Relaxed structures from a DFT study of the gas-phase abstraction Al(CH3)2Cl + SiH3 → Al(CH3)2 + SiH3Cl

They can include metastable forms and fragments. Learned potentials proposed many of the starting structures.

The reactants' complex (1 Al, 2 C, 1 Cl, 9 H and 1 Si atoms, doublet), relaxed in ωB97X-D3(BJ):
14
pbc="F F F"
Al -0.537 -0.036 -0.541
C -1.584 1.129 0.622
H -2.077 0.575 1.437
H -0.971 1.93 1.067
H -2.381 1.617 0.034
C 0.858 0.552 -1.771
H 0.393 0.957 -2.689
H 1.519 -0.272 -2.082
H 1.48 1.354 -1.34
Cl -1.371 -1.97 -0.93
Si 0.993 -1.322 1.336
H 1.846 -0.269 1.947
H 1.788 -2.333 0.602
H 0.044 -1.912 2.308
